Relaxed crystal structures

Rb2GeSe3 (C2/m), relaxed in HSEsol:
{"group": "C2/m", "cell": {"a": 13.968, "b": 7.091, "c": 10.037, "beta": 125.05}, "sites": [["Rb", "4i", 0.0864, 0, 0.3715], ["Rb", "4i", 0.3119, 0, 0.1827], ["Ge", "4i", 0.3803, 0, 0.8159], ["Se", "4g", 0, 0.2493, 0], ["Se", "4i", 0.2012, 0, 0.7754], ["Se", "4i", 0.3863, 0, 0.5928]]}

Hg2GeSe4 (I-4), relaxed in HSEsol:
{"group": "I-4", "cell": {"a": 5.669, "c": 11.333}, "sites": [["Hg", "2a", 0, 0, 0], ["Hg", "2c", 0, 0.5, 0.25], ["Ge", "2b", 0, 0, 0.5], ["Se", "8g", 0.306, 0.2402, 0.1309]]}

Cd2GeSe4 (I-4), relaxed in HSEsol:
{"group": "I-4", "cell": {"a": 5.672, "c": 11.346}, "sites": [["Cd", "2a", 0, 0, 0], ["Cd", "2c", 0, 0.5, 0.25], ["Ge", "2b", 0, 0, 0.5], ["Se", "8g", 0.3025, 0.2428, 0.1302]]}

Tl2Ge2Se5 (C2/c), relaxed in HSEsol:
{"group": "C2/c", "cell": {"a": 15.567, "b": 15.493, "c": 8.995, "beta": 106.73}, "sites": [["Tl", "8f", 0.3578, 0.4413, 0.4021], ["Tl", "8f", 0.1712, 0.3704, 0.9004], ["Ge", "8f", 0.1066, 0.3727, 0.4111], ["Ge", "8f", 0.9322, 0.2017, 0.3891], ["Se", "8f", 0.2144, 0.4564, 0.577], ["Se", "8f", 0.8751, 0.1227, 0.5519], ["Se", "8f", 0.1829, 0.2872, 0.2703], ["Se", "8f", 0.0454, 0.2823, 0.5649], ["Se", "4e", 0, 0.466, 0.25], ["Se", "4e", 0, 0.1049, 0.25]]}

Mg2GeSe4 (Pnma), relaxed in HSEsol:
{"group": "Pnma", "cell": {"a": 13.364, "b": 7.791, "c": 6.293}, "sites": [["Mg", "4a", 0, 0, 0], ["Mg", "4c", 0.2309, 0.25, 0.5038], ["Ge", "4c", 0.411, 0.25, 0.0893], ["Se", "4c", 0.407, 0.25, 0.7213], ["Se", "4c", 0.5707, 0.25, 0.248], ["Se", "8d", 0.3312, 0.0157, 0.2551]]}

Sr2GeSe4 (Ama2), relaxed in HSEsol:
{"group": "Ama2", "cell": {"a": 10.237, "b": 10.514, "c": 7.37}, "sites": [["Sr", "4a", 0, 0, 0], ["Sr", "4b", 0.25, 0.3091, 0.0544], ["Ge", "4b", 0.25, 0.2261, 0.5369], ["Se", "8c", 0.0613, 0.2197, 0.3559], ["Se", "4b", 0.25, 0.4245, 0.6874], ["Se", "4b", 0.25, 0.0705, 0.7667]]}

Pb2GeSe4 (Ama2), relaxed in HSEsol:
{"group": "Ama2", "cell": {"a": 10.026, "b": 10.224, "c": 7.48}, "sites": [["Pb", "4a", 0, 0, 0], ["Pb", "4b", 0.25, 0.3055, 0.0783], ["Ge", "4b", 0.25, 0.2275, 0.5484], ["Se", "8c", 0.0579, 0.2195, 0.3692], ["Se", "4b", 0.25, 0.4268, 0.7062], ["Se", "4b", 0.25, 0.0556, 0.7588]]}

GeAsSe (Pnna), relaxed in HSEsol:
{"group": "Pnna", "cell": {"a": 5.044, "b": 10.114, "c": 12.13}, "sites": [["Ge", "4c", 0.25, 0, 0.2331], ["Ge", "4d", 0.7036, 0.25, 0.25], ["As", "8e", 0.9224, 0.0851, 0.3647], ["Se", "8e", 0.4265, 0.1584, 0.1129]]}

Ge2SeS (Pmc21), relaxed in HSEsol:
{"group": "Pmc2_1", "cell": {"a": 3.699, "b": 4.375, "c": 10.545}, "sites": [["Ge", "2a", 0, 0.8915, 0.121], ["Ge", "2b", 0.5, 0.3531, 0.3778], ["S", "2b", 0.5, 0.2453, 0.1547], ["Se", "2a", 0, 0.7438, 0.3569]]}

Zn2GeSe4 (I-4), relaxed in HSEsol:
{"group": "I-4", "cell": {"a": 5.432, "c": 11}, "sites": [["Zn", "2a", 0, 0, 0], ["Zn", "2c", 0, 0.5, 0.25], ["Ge", "2b", 0, 0, 0.5], ["Se", "8g", 0.2775, 0.2393, 0.1318]]}

Cd2GeSe4 (Pmn21), relaxed in HSEsol:
{"group": "Pmn2_1", "cell": {"a": 8.401, "b": 6.877, "c": 6.574}, "sites": [["Cd", "4b", 0.2547, 0.3096, 0], ["Ge", "2a", 0, 0.1806, 0.5017], ["Se", "2a", 0, 0.1355, 0.8564], ["Se", "2a", 0, 0.8737, 0.3424], ["Se", "4b", 0.2442, 0.3176, 0.4027]]}

Cd2GeSe4 (Pnma), relaxed in HSEsol:
{"group": "Pnma", "cell": {"a": 13.667, "b": 8.043, "c": 6.422}, "sites": [["Cd", "4a", 0, 0, 0], ["Cd", "4c", 0.2267, 0.25, 0.51], ["Ge", "4c", 0.4091, 0.25, 0.0889], ["Se", "4c", 0.4052, 0.25, 0.7276], ["Se", "4c", 0.5667, 0.25, 0.2419], ["Se", "8d", 0.3311, 0.0225, 0.2525]]}
